Relaxed structures: Fm-3m DyH2(111) on Fd-3m Si(110)

11 cells of DyH2(111) on 6 of Si(110), with [21-3] along [1-1-1]; the film is strained by +2.4% and −4.0% in the plane and +0.4% along its normal. The learned potential PET-MAD placed the film on the substrate, for up to three pairs of terminations. DFT then relaxed up to 6 Å on each side of the interface, with the rest of the substrate held and the rest of the film rigid, and the same atoms of each slab alone.

The interface (44 Dy, 100 H and 144 Si atoms), relaxed in r2SCAN+rVV10:
288
Lattice="7.6806 5.431 0 -7.6806 10.862 0 0 0 48" pbc="T T F"
H 0.008 2.223 6.676
H -1.909 4.58 6.676
H 1.932 4.58 6.676
H 5.772 4.58 6.676
H -3.832 7.654 6.676
H 0.008 7.654 6.676
H 3.848 7.654 6.676
H -5.749 10.012 6.676
H -1.909 10.011 6.676
H 1.932 10.011 6.676
H -3.832 13.085 6.676
H 0.008 13.085 6.676
Si 0.008 1.355 7.893
Si -1.913 5.451 7.892
Si 1.927 5.451 7.892
Si 5.768 5.451 7.892
Si -3.832 6.786 7.893
Si 0.008 6.786 7.893
Si 3.849 6.786 7.893
Si -5.753 10.882 7.892
Si -1.913 10.882 7.892
Si 1.928 10.882 7.892
Si -3.832 12.217 7.893
Si 0.008 12.217 7.893
Si 0.006 2.723 9.792
Si 3.846 2.723 9.792
Si -1.913 4.077 9.791
Si 1.927 4.077 9.791
Si 5.767 4.077 9.791
Si -3.834 8.154 9.792
Si 0.006 8.154 9.792
Si 3.846 8.154 9.792
Si -5.754 9.508 9.791
Si -1.914 9.508 9.791
Si 1.927 9.508 9.791
Si 0.006 13.585 9.792
Si 0.004 1.359 11.705
Si -1.918 5.435 11.706
Si 1.922 5.435 11.706
Si 5.763 5.435 11.706
Si -3.836 6.79 11.705
Si 0.004 6.79 11.705
Si 3.844 6.79 11.705
Si -5.758 10.866 11.706
Si -1.918 10.866 11.706
Si 1.922 10.866 11.706
Si -3.836 12.221 11.705
Si 0.004 12.221 11.705
Si 0 2.716 13.619
Si 3.84 2.716 13.619
Si -1.92 4.073 13.619
Si 1.92 4.073 13.619
Si 5.76 4.073 13.619
Si -3.84 8.147 13.619
Si 0 8.146 13.619
Si 3.84 8.146 13.619
Si -5.76 9.504 13.619
Si -1.92 9.504 13.619
Si 1.92 9.504 13.619
Si 0 13.578 13.619
Si 0 1.358 15.54
Si -1.92 5.431 15.54
Si 1.92 5.431 15.54
Si 5.76 5.431 15.54
Si -3.84 6.789 15.54
Si 0 6.789 15.54
Si 3.84 6.789 15.54
Si -5.76 10.862 15.54
Si -1.92 10.862 15.54
Si 1.92 10.862 15.54
Si -3.84 12.22 15.54
Si 0 12.22 15.54
Si 0 2.716 17.46
Si 3.84 2.715 17.46
Si -1.92 4.073 17.46
Si 1.92 4.073 17.46
Si 5.76 4.073 17.46
Si -3.84 8.147 17.46
Si 0 8.146 17.46
Si 3.84 8.146 17.46
Si -5.76 9.504 17.46
Si -1.92 9.504 17.46
Si 1.92 9.504 17.46
Si 0 13.578 17.46
Si 0 1.358 19.38
Si -1.92 5.431 19.38
Si 1.92 5.431 19.38
Si 5.76 5.431 19.38
Si -3.84 6.789 19.38
Si 0 6.789 19.38
Si 3.84 6.789 19.38
Si -5.76 10.862 19.38
Si -1.92 10.862 19.38
Si 1.92 10.862 19.38
Si -3.84 12.22 19.38
Si 0 12.22 19.38
Si 0 2.716 21.3
Si 3.84 2.715 21.3
Si -1.92 4.073 21.3
Si 1.92 4.073 21.3
Si 5.76 4.073 21.3
Si -3.84 8.147 21.3
Si 0 8.146 21.3
Si 3.84 8.146 21.3
Si -5.76 9.504 21.3
Si -1.92 9.504 21.3
Si 1.92 9.504 21.3
Si 0 13.578 21.3
Si 0 1.358 23.22
Si -1.92 5.431 23.22
Si 1.92 5.431 23.22
Si 5.76 5.431 23.22
Si -3.84 6.789 23.22
Si 0 6.789 23.22
Si 3.84 6.789 23.22
Si -5.76 10.862 23.22
Si -1.92 10.862 23.22
Si 1.92 10.862 23.22
Si -3.84 12.22 23.22
Si 0 12.22 23.22
Si 3.815 2.706 25.146
Si -1.898 4.082 25.143
Si -3.835 8.166 25.126
Si 0.029 8.159 25.136
Si -5.778 9.49 25.134
Si -1.909 9.495 25.126
Si 1.958 9.504 25.128
Si -0.019 13.578 25.138
Si -0.002 2.692 25.162
Si 1.908 4.081 25.156
Si 5.737 4.068 25.154
Si 3.87 8.135 25.155
Si -1.866 5.488 27.03
Si -1.932 10.85 27.038
Si 1.982 10.909 27.004
Si -3.896 12.148 27.031
Si 0.001 12.175 27.024
Si -0.04 1.305 27.087
Si 1.93 5.44 27.087
Si 5.728 5.351 27.135
Si -3.787 6.841 27.053
Si 3.86 6.791 27.098
Si 0.049 6.854 27.083
Si -5.809 10.786 27.094
Si -0.063 2.66 29.001
Si 1.856 4.109 29.018
Si -1.879 4.229 28.988
Si 3.909 8.206 28.992
Si 0.122 8.276 28.978
Si 2.051 9.681 28.974
Si -3.987 13.354 29.012
Si -3.722 8.073 29.058
Si -5.859 9.47 29.057
Si -1.837 9.655 29.053
Si 0.002 13.294 29.06
Si -2.054 14.819 29.061
H 7.235 5.595 31.02
H 3.687 6.019 31.038
Dy 1.444 1.042 31.201
Dy 5.575 6.907 31.178
Dy 2.01 7.322 31.212
Dy 0.512 10.668 31.249
Dy -0.045 4.365 31.34
H 0.1 6.469 31.29
Dy 4.042 10.305 31.283
Dy -2.801 11.434 31.328
Dy 3.537 3.966 31.408
Dy -1.565 7.813 31.369
H -4.657 10.539 31.428
Dy -0.667 14.437 31.515
Dy -5.019 8.422 31.555
H 1.628 3.106 31.734
H -1.965 3.544 31.75
H -2.536 13.502 31.846
H 2.316 11.652 31.903
H 2.17 9.433 31.955
H -1.701 5.694 32.12
H 3.884 8.089 32.147
H 0.337 8.552 32.099
H -0.885 12.177 32.125
H -0.236 2.188 32.192
H 5.389 4.905 32.23
H 1.871 5.302 32.197
H -3.16 9.21 32.173
H -6.518 9.923 32.227
H -1.311 9.945 32.203
H -4.405 12.647 32.221
H -3.459 6.949 32.395
H 0.937 13.226 32.899
H 1.384 0.983 33.533
H 5.534 6.909 33.515
H 2.017 7.364 33.503
H 4.103 10.29 33.517
H 0.665 10.787 33.495
H -2.816 11.369 33.55
H 3.454 3.955 33.633
H -0.063 4.421 33.58
H -1.433 7.848 33.576
H -4.863 8.475 33.729
H -0.797 14.386 33.703
Dy 2.532 11.729 34.341
Dy -0.246 2.299 34.399
Dy 1.821 5.299 34.423
Dy -1.696 5.772 34.394
Dy 3.919 8.229 34.377
Dy 0.45 8.722 34.384
Dy -2.997 9.273 34.42
Dy -6.528 9.72 34.426
Dy -0.889 12.214 34.386
Dy -4.428 12.687 34.43
Dy 5.324 4.841 34.455
H 1.637 3.182 35.103
H -1.869 3.666 35.088
H 7.235 5.652 35.102
H 3.703 6.161 35.102
H 0.201 6.636 35.088
H -3.27 7.147 35.117
H 2.331 9.623 35.079
H -1.102 10.118 35.106
H -4.622 10.585 35.099
H -2.523 13.554 35.103
H 0.97 13.053 35.182
H -0.23 2.355 36.585
H 5.356 4.824 36.585
H 1.865 5.317 36.585
H -1.626 5.811 36.585
H 3.96 8.28 36.585
H 0.469 8.773 36.585
H -3.023 9.267 36.585
H -6.514 9.761 36.585
H 2.563 11.736 36.585
H -0.928 12.23 36.585
H -4.419 12.723 36.585
Dy 1.657 3.21 37.346
Dy -1.834 3.704 37.346
Dy 7.243 5.679 37.346
Dy 3.752 6.173 37.346
Dy 0.261 6.666 37.346
Dy -3.231 7.16 37.346
Dy 2.355 9.629 37.346
Dy -1.136 10.123 37.346
Dy -4.627 10.616 37.346
Dy 0.959 13.085 37.346
Dy -2.532 13.579 37.346
H 1.447 1.105 38.135
H 3.542 4.068 38.135
H 0.051 4.561 38.135
H -3.44 5.055 38.135
H 5.637 7.03 38.135
H 2.146 7.524 38.135
H -1.346 8.017 38.135
H -4.837 8.511 38.135
H 0.749 10.98 38.135
H -2.742 11.474 38.135
H -0.647 14.436 38.135
H 1.674 3.231 39.632
H -1.818 3.725 39.632
H 7.26 5.7 39.632
H 3.768 6.193 39.632
H 0.277 6.687 39.632
H -3.214 7.181 39.632
H 2.372 9.649 39.632
H -1.119 10.143 39.632
H -4.611 10.637 39.632
H 0.975 13.106 39.632
H -2.516 13.599 39.632
Dy 1.469 1.124 40.325
Dy 3.564 4.086 40.325
Dy 0.072 4.58 40.325
Dy -3.419 5.074 40.325
Dy 5.658 7.049 40.325
Dy 2.167 7.543 40.325
Dy -1.324 8.036 40.325
Dy -4.815 8.53 40.325
Dy 0.771 10.999 40.325
Dy -2.721 11.492 40.325
Dy -0.626 14.455 40.325
H -0.144 2.463 41.271
H 5.442 4.932 41.271
H 1.951 5.426 41.271
H -1.54 5.919 41.271
H 4.046 8.388 41.271
H 0.555 8.882 41.271
H -2.937 9.376 41.271
H -6.428 9.869 41.271
H 2.649 11.844 41.271
H -0.842 12.338 41.271
H -4.333 12.832 41.271

The strained slab of Fm-3m DyH2(111) alone (44 Dy and 88 H atoms), relaxed in r2SCAN+rVV10:
132
Lattice="7.6806 5.431 0 -7.6806 10.862 0 0 0 24" pbc="T T F"
H 1.551 3.061 6.662
H -1.94 3.555 6.662
H 7.137 5.529 6.662
H 3.645 6.023 6.662
H 0.154 6.517 6.662
H -3.337 7.011 6.661
H 2.249 9.479 6.662
H -1.242 9.973 6.662
H -4.733 10.467 6.662
H 0.853 12.935 6.662
H -2.639 13.429 6.662
Dy 3.432 3.905 7.623
Dy -0.059 4.399 7.623
Dy 5.526 6.868 7.623
Dy 2.035 7.362 7.623
Dy -1.456 7.855 7.623
Dy -4.947 8.349 7.623
Dy 4.13 10.324 7.623
Dy 0.639 10.817 7.623
Dy -2.852 11.311 7.623
Dy -6.344 11.805 7.623
Dy -0.758 14.274 7.623
H -0.26 2.301 8.257
H 5.326 4.769 8.257
H 1.834 5.263 8.257
H -1.657 5.757 8.257
H 3.929 8.226 8.257
H 0.438 8.719 8.257
H -3.053 9.213 8.257
H -6.544 9.707 8.257
H 2.533 11.682 8.257
H -0.959 12.175 8.257
H -4.45 12.669 8.257
H 1.364 0.978 9.764
H 3.458 3.941 9.764
H -0.033 4.434 9.764
H 5.553 6.903 9.764
H 2.062 7.397 9.764
H -1.429 7.891 9.764
H -4.92 8.384 9.764
H 4.157 10.359 9.764
H 0.665 10.853 9.764
H -2.826 11.347 9.764
H -0.731 14.309 9.764
Dy -0.237 2.334 10.517
Dy 5.349 4.803 10.517
Dy 1.858 5.296 10.517
Dy -1.634 5.79 10.517
Dy 3.952 8.259 10.517
Dy 0.461 8.752 10.517
Dy -3.03 9.246 10.517
Dy -6.521 9.74 10.517
Dy 2.556 11.715 10.517
Dy -0.935 12.209 10.517
Dy -4.426 12.702 10.517
H 1.651 3.186 11.294
H -1.84 3.68 11.294
H 7.237 5.655 11.294
H 3.746 6.149 11.294
H 0.255 6.642 11.294
H -3.236 7.136 11.294
H 2.35 9.605 11.294
H -1.141 10.098 11.294
H -4.633 10.592 11.294
H 0.953 13.061 11.294
H -2.538 13.555 11.294
H -0.221 2.354 12.743
H 5.364 4.823 12.743
H 1.873 5.316 12.743
H -1.618 5.81 12.743
H 3.968 8.279 12.743
H 0.477 8.772 12.743
H -3.014 9.266 12.743
H -6.506 9.76 12.743
H 2.572 11.735 12.743
H -0.92 12.229 12.743
H -4.411 12.722 12.743
Dy 1.665 3.209 13.504
Dy -1.826 3.703 13.504
Dy 7.251 5.678 13.504
Dy 3.76 6.172 13.504
Dy 0.269 6.665 13.504
Dy -3.222 7.159 13.504
Dy 2.364 9.628 13.504
Dy -1.128 10.121 13.504
Dy -4.619 10.615 13.504
Dy 0.967 13.084 13.504
Dy -2.524 13.578 13.504
H 1.456 1.104 14.293
H 3.55 4.067 14.293
H 0.059 4.56 14.293
H -3.432 5.054 14.293
H 5.645 7.029 14.293
H 2.154 7.523 14.293
H -1.337 8.016 14.293
H -4.828 8.51 14.293
H 0.758 10.979 14.293
H -2.734 11.473 14.293
H -0.639 14.435 14.293
H 1.682 3.23 15.79
H -1.809 3.724 15.79
H 7.268 5.699 15.79
H 3.777 6.192 15.79
H 0.285 6.686 15.79
H -3.206 7.18 15.79
H 2.38 9.649 15.79
H -1.111 10.142 15.79
H -4.602 10.636 15.79
H 0.984 13.105 15.79
H -2.508 13.598 15.79
Dy 1.477 1.123 16.483
Dy 3.572 4.085 16.483
Dy 0.081 4.579 16.483
Dy -3.41 5.073 16.483
Dy 5.667 7.048 16.483
Dy 2.176 7.542 16.483
Dy -1.316 8.035 16.483
Dy -4.807 8.529 16.483
Dy 0.779 10.998 16.483
Dy -2.712 11.491 16.483
Dy -0.617 14.454 16.483
H -0.135 2.462 17.43
H 5.451 4.931 17.43
H 1.959 5.425 17.43
H -1.532 5.918 17.43
H 4.054 8.387 17.43
H 0.563 8.881 17.43
H -2.928 9.375 17.43
H -6.42 9.868 17.43
H 2.658 11.843 17.43
H -0.834 12.337 17.43
H -4.325 12.831 17.43
